Relaxed point defects in SrSiO3 (Pm-3m)

Each is one defect in a periodic cell, named by the atoms that it adds and removes. Nearby atoms may have rearranged, and its site needn't be the most stable one. Unless it was free, the lattice is the bulk crystal's, which may come from another functional.

Mo in place of one Si atom (MoO48Si15Sr16, charge +2), loosely relaxed in r2SCAN:
80
Lattice="7.3156 7.3156 0 7.3156 0 -7.3156 0 7.3156 -7.3156" pbc="T T T"
Mo 9.148 9.145 -12.802
Si 12.802 12.8 -12.802
Sr 7.305 3.667 -10.963
Sr 3.669 7.306 -10.964
O 12.8 12.799 -10.972
Sr 7.27 7.267 -10.927
O 9.142 9.141 -10.901
Sr 11.007 11.009 -10.938
Si 5.485 5.485 -9.144
O 7.313 5.484 -9.144
Si 9.141 5.484 -9.146
O 5.484 7.312 -9.143
O 9.145 7.316 -9.141
Si 5.486 9.143 -9.146
O 7.318 9.141 -9.142
Si 9.144 9.143 -9.061
O 10.969 9.142 -9.142
Si 12.801 9.142 -9.146
O 9.145 10.967 -9.14
O 12.8 10.972 -9.146
Si 9.142 12.799 -9.145
O 10.973 12.8 -9.145
Sr 7.272 3.701 -7.359
Sr 3.693 7.271 -7.357
O 5.486 1.826 -7.313
Sr 3.668 3.666 -7.325
O 5.484 5.486 -7.316
O 9.146 5.489 -7.312
Sr 7.303 7.3 -7.331
Sr 10.988 7.305 -7.326
O 5.489 9.14 -7.314
O 9.144 9.14 -7.3
Sr 7.305 10.984 -7.33
O 9.144 12.796 -7.313
O 5.486 0.002 -5.488
Si 5.402 1.827 -5.488
O 7.245 1.825 -5.487
O 5.485 3.652 -5.487
O 9.142 3.727 -5.488
Si 1.829 5.401 -5.489
O 0.003 5.483 -5.488
O 3.654 5.483 -5.486
Si 5.487 5.484 -5.486
O 7.319 5.49 -5.488
O 10.969 5.49 -5.488
Si 9.144 5.57 -5.486
O 1.827 7.244 -5.488
O 5.49 7.317 -5.489
O 9.144 7.331 -5.49
O 3.733 9.139 -5.489
Si 5.573 9.143 -5.488
O 7.334 9.14 -5.49
Si 9.146 9.144 -5.487
O 10.958 9.141 -5.489
O 5.49 10.968 -5.488
O 9.143 10.956 -5.488
O 5.486 1.826 -3.663
Sr 3.668 3.662 -3.651
O 1.83 5.483 -3.662
O 5.483 5.485 -3.657
O 9.145 5.491 -3.662
O 5.489 9.142 -3.662
O 9.143 9.142 -3.675
Sr 7.277 3.7 -3.614
Sr 3.699 7.274 -3.617
Sr 7.305 7.301 -3.643
Si 1.828 1.825 -1.914
O 0.003 1.827 -1.831
O 3.654 1.827 -1.83
O 1.83 3.651 -1.83
O 5.483 3.657 -1.829
O 3.656 5.485 -1.829
Si 5.486 5.485 -1.829
O 7.312 5.485 -1.829
O 5.484 7.312 -1.829
O 9.145 7.316 -1.834
O 1.827 1.825 -0.073
Sr 3.7 3.697 -0.038
O 5.484 5.485 -0.001
Sr 7.276 7.269 -0.046

Mo in place of one Si atom (MoO48Si15Sr16, atomic moments summing to 1.9 μB), loosely relaxed in r2SCAN:
80
Lattice="7.3156 7.3156 0 7.3156 0 -7.3156 0 7.3156 -7.3156" pbc="T T T"
Mo 9.144 9.142 -12.803
Si 12.802 12.8 -12.803
Sr 7.304 3.659 -10.964
O 5.487 5.484 -10.965
Sr 3.669 7.311 -10.964
Sr 7.299 7.288 -10.959
Sr 10.985 10.997 -10.959
O 9.144 9.152 -10.829
O 5.487 3.658 -9.145
O 3.669 5.484 -9.145
Si 5.489 5.484 -9.145
O 7.31 5.484 -9.145
Si 9.144 5.485 -9.145
O 5.487 7.31 -9.145
O 9.144 7.306 -9.137
Si 5.486 9.142 -9.145
O 7.307 9.143 -9.133
Si 9.144 9.145 -9.089
O 10.98 9.143 -9.133
Si 12.802 9.142 -9.145
O 9.144 10.982 -9.131
Si 9.144 12.8 -9.145
Sr 3.669 3.659 -7.326
Sr 7.299 3.681 -7.331
O 5.487 5.485 -7.325
O 9.144 5.516 -7.333
Sr 3.669 7.288 -7.332
Sr 7.304 7.31 -7.326
Sr 10.984 7.311 -7.327
O 5.497 9.142 -7.324
O 9.144 9.142 -7.304
O 12.79 9.142 -7.324
Sr 7.303 10.974 -7.326
O 9.144 12.765 -7.337
Si 5.431 1.827 -5.487
O 7.172 1.827 -5.487
O 5.477 3.665 -5.487
O 9.144 3.851 -5.48
Si 1.828 5.42 -5.49
O 3.676 5.453 -5.488
Si 5.486 5.485 -5.488
O 7.296 5.516 -5.487
Si 9.144 5.549 -5.484
O 10.992 5.516 -5.487
O 1.828 7.118 -5.495
O 5.495 7.304 -5.488
O 9.144 7.33 -5.487
O 12.792 7.304 -5.488
O 3.801 9.142 -5.487
Si 5.542 9.142 -5.487
O 7.326 9.142 -5.487
Si 9.144 9.142 -5.487
O 10.962 9.142 -5.487
O 5.495 10.98 -5.487
O 9.144 10.955 -5.488
O 7.296 12.769 -5.488
O 5.475 1.827 -3.651
O 5.485 5.484 -3.65
O 5.497 9.142 -3.651
O 9.144 9.143 -3.67
Sr 3.669 3.659 -3.648
Sr 7.303 3.682 -3.643
O 1.828 5.453 -3.641
O 9.144 5.519 -3.637
Sr 3.673 7.288 -3.643
Sr 7.304 7.31 -3.649
Si 1.828 1.824 -1.886
O 3.665 1.826 -1.841
O 1.829 3.662 -1.838
O 5.485 3.658 -1.83
O 3.662 5.484 -1.829
Si 5.483 5.484 -1.83
O 7.303 5.485 -1.829
O 5.485 7.31 -1.829
O 9.144 7.302 -1.844
O 7.307 9.141 -1.842
O 1.828 1.817 -0.146
Sr 3.673 3.681 -0.015
O 5.485 5.485 -0.01
Sr 7.303 7.288 -0.015

Mo in place of one Si atom (MoO48Si15Sr16, charge -2, atomic moments summing to 1.8 μB), loosely relaxed in r2SCAN:
80
Lattice="7.3156 7.3156 0 7.3156 0 -7.3156 0 7.3156 -7.3156" pbc="T T T"
Sr 7.361 7.337 -14.605
Mo 9.144 9.143 -12.803
Si 12.802 12.8 -12.803
O 12.785 14.609 -12.8
Sr 7.289 3.67 -10.957
O 5.486 5.482 -10.965
Sr 3.68 7.292 -10.956
Sr 7.34 7.326 -10.985
Sr 10.939 7.331 -10.995
O 5.463 9.142 -10.95
Sr 10.927 10.948 -11.001
Sr 7.336 10.966 -10.979
O 9.127 9.135 -10.727
O 5.486 3.662 -9.147
O 3.675 5.482 -9.147
Si 5.487 5.479 -9.148
O 7.304 5.482 -9.145
Si 9.144 5.485 -9.145
O 5.488 7.301 -9.146
O 9.142 7.284 -9.106
Si 5.486 9.142 -9.145
O 7.285 9.143 -9.102
Si 9.14 9.138 -9.086
O 10.998 9.141 -9.107
Si 12.802 9.142 -9.145
O 9.141 11 -9.11
Si 9.144 12.8 -9.145
Sr 7.348 3.639 -7.295
Sr 10.948 3.643 -7.305
Sr 3.68 3.672 -7.338
O 5.488 5.482 -7.326
O 9.145 5.527 -7.346
Sr 3.637 7.318 -7.311
Sr 7.291 7.295 -7.335
Sr 10.999 7.298 -7.333
O 5.509 9.142 -7.34
O 9.143 9.142 -7.3
O 12.785 9.144 -7.335
Sr 7.292 10.993 -7.334
O 9.146 12.765 -7.345
Si 5.443 1.83 -5.484
O 7.104 1.838 -5.471
O 5.464 3.679 -5.485
O 9.132 3.906 -5.496
Si 1.831 5.423 -5.482
O 3.687 5.44 -5.489
Si 5.486 5.485 -5.487
O 7.285 5.529 -5.486
Si 9.141 5.545 -5.492
O 11 5.525 -5.49
O 1.84 7.063 -5.478
O 5.509 7.291 -5.489
O 9.143 7.33 -5.486
O 3.869 9.131 -5.504
Si 5.53 9.139 -5.491
O 7.322 9.142 -5.488
Si 9.144 9.142 -5.487
O 10.965 9.142 -5.487
O 5.503 10.992 -5.49
O 9.144 10.955 -5.488
O 7.288 12.76 -5.485
O 9.145 9.142 -3.674
Sr 3.681 3.674 -3.64
O 1.827 5.442 -3.629
O 5.484 5.487 -3.648
O 9.142 5.52 -3.63
Sr 7.292 7.297 -3.636
O 5.503 9.14 -3.639
Si 1.832 1.831 -1.889
O 3.687 1.826 -1.873
O 1.83 3.685 -1.868
O 9.147 7.285 -1.865
O 7.29 9.144 -1.867
O 5.485 3.667 -1.829
O 3.669 5.487 -1.829
Si 5.485 5.489 -1.827
O 7.297 5.487 -1.828
O 5.486 7.306 -1.828
O 1.845 1.833 -0.248
O 5.486 5.487 -0.009

Mo in place of one Si atom (MoO48Si15Sr16, charge -1, atomic moments summing to 2.8 μB), relaxed in r2SCAN:
80
Lattice="7.3156 7.3156 0 7.3156 0 -7.3156 0 7.3156 -7.3156" pbc="T T T"
Mo 9.144 9.142 -12.803
Si 12.802 12.8 -12.803
Sr 7.301 3.669 -10.96
O 5.487 5.485 -10.964
Sr 3.671 7.299 -10.959
Sr 7.313 7.312 -10.973
Sr 10.975 10.974 -10.971
O 9.144 9.146 -10.776
O 5.487 3.665 -9.145
O 3.668 5.485 -9.145
Si 5.486 5.485 -9.145
O 7.307 5.484 -9.145
Si 9.144 5.484 -9.145
O 5.487 7.304 -9.145
O 9.144 7.294 -9.12
Si 5.486 9.143 -9.145
O 7.295 9.142 -9.12
Si 9.144 9.142 -9.097
O 10.993 9.142 -9.12
Si 12.802 9.142 -9.145
O 9.144 10.992 -9.119
Si 9.144 12.8 -9.145
Sr 3.672 3.67 -7.331
Sr 7.313 3.657 -7.317
O 5.487 5.484 -7.326
O 9.144 5.509 -7.336
Sr 3.659 7.311 -7.319
Sr 7.301 7.3 -7.33
Sr 10.987 7.299 -7.33
O 5.512 9.142 -7.336
O 9.144 9.142 -7.307
O 12.776 9.142 -7.336
Sr 7.3 10.986 -7.331
O 9.144 12.774 -7.337
Si 5.438 1.827 -5.487
O 7.117 1.826 -5.487
O 5.46 3.676 -5.487
O 9.144 3.853 -5.483
Si 1.828 5.436 -5.488
O 3.678 5.459 -5.487
Si 5.486 5.484 -5.487
O 7.295 5.51 -5.488
Si 9.144 5.532 -5.487
O 10.993 5.51 -5.488
O 1.828 7.115 -5.492
O 5.512 7.293 -5.487
O 9.144 7.323 -5.487
O 12.776 7.293 -5.487
O 3.855 9.142 -5.487
Si 5.534 9.142 -5.487
O 7.325 9.142 -5.487
Si 9.144 9.142 -5.487
O 10.963 9.142 -5.487
O 5.512 10.991 -5.487
O 9.144 10.962 -5.488
O 7.295 12.774 -5.487
Sr 7.313 3.658 -3.656
Sr 3.659 7.312 -3.658
O 9.144 9.142 -3.668
O 5.46 1.827 -3.638
Sr 3.672 3.669 -3.644
O 1.828 5.459 -3.639
O 5.485 5.485 -3.649
O 9.144 5.511 -3.637
Sr 7.301 7.299 -3.644
O 5.512 9.142 -3.638
Si 1.828 1.826 -1.878
O 3.677 1.827 -1.855
O 1.828 3.675 -1.854
O 9.144 7.292 -1.856
O 7.295 9.142 -1.855
O 5.485 3.665 -1.829
O 3.665 5.485 -1.83
Si 5.486 5.485 -1.829
O 7.304 5.484 -1.83
O 5.485 7.304 -1.83
O 1.828 1.822 -0.199
Sr 3.659 3.656 -0.002
O 5.485 5.484 -0.01
Sr 7.313 7.31 -0.003

Mo in place of one Si atom (MoO48Si15Sr16, charge +1, atomic moments summing to 0.9 μB), loosely relaxed in r2SCAN:
80
Lattice="7.3156 7.3156 0 7.3156 0 -7.3156 0 7.3156 -7.3156" pbc="T T T"
Mo 9.142 9.144 -12.802
Si 12.802 12.803 -12.804
Sr 7.309 3.664 -10.967
O 5.487 5.486 -10.965
Sr 3.664 7.308 -10.966
Sr 7.278 7.282 -10.956
Sr 11.005 11.01 -10.954
O 9.144 9.152 -10.904
O 9.143 7.323 -9.154
O 7.32 9.145 -9.153
O 10.966 9.145 -9.153
O 5.487 3.66 -9.146
O 9.143 3.651 -9.137
O 3.659 5.486 -9.146
Si 5.486 5.487 -9.145
O 7.314 5.486 -9.146
Si 9.143 5.486 -9.146
O 5.487 7.314 -9.146
Si 5.486 9.144 -9.146
Si 9.143 9.147 -9.075
Si 12.801 9.144 -9.145
O 9.143 10.969 -9.149
Si 9.144 12.802 -9.146
Sr 3.664 3.665 -7.326
Sr 7.279 3.691 -7.334
O 5.487 5.485 -7.326
O 9.143 5.504 -7.327
Sr 3.695 7.277 -7.339
Sr 7.306 7.309 -7.324
Sr 10.981 7.308 -7.325
O 5.502 9.144 -7.327
O 9.144 9.143 -7.305
O 12.784 9.144 -7.327
Sr 7.307 10.98 -7.325
O 9.143 12.786 -7.327
Si 5.422 1.829 -5.488
O 7.181 1.828 -5.488
O 5.469 3.668 -5.487
O 9.144 3.791 -5.484
Si 1.828 5.422 -5.49
O 3.666 5.471 -5.488
Si 5.485 5.487 -5.488
O 7.305 5.503 -5.487
O 10.982 5.503 -5.487
Si 9.144 5.552 -5.486
O 1.829 7.183 -5.494
O 5.5 7.306 -5.488
O 9.144 7.329 -5.488
O 12.785 7.306 -5.488
O 3.789 9.144 -5.488
Si 5.549 9.145 -5.488
O 7.326 9.144 -5.488
Si 9.143 9.146 -5.488
O 10.96 9.145 -5.488
O 5.502 10.983 -5.487
O 9.144 10.962 -5.489
O 7.306 12.787 -5.488
Sr 3.662 3.664 -3.651
O 1.827 5.471 -3.65
Sr 7.307 7.309 -3.651
O 9.144 9.145 -3.671
O 5.469 1.83 -3.649
Sr 7.281 3.692 -3.64
O 5.485 5.486 -3.649
O 9.143 5.505 -3.648
Sr 3.693 7.28 -3.638
O 5.502 9.145 -3.649
Si 1.828 1.827 -1.9
O 1.827 0.005 -1.825
O 0.005 1.828 -1.823
O 3.651 1.828 -1.822
O 5.484 3.66 -1.831
O 3.657 5.486 -1.83
Si 5.484 5.487 -1.83
O 7.312 5.486 -1.831
O 5.485 7.314 -1.831
O 1.828 1.819 -0.072
Sr 3.692 3.693 -0.021
O 5.485 5.486 -0.011
Sr 7.276 7.278 -0.022
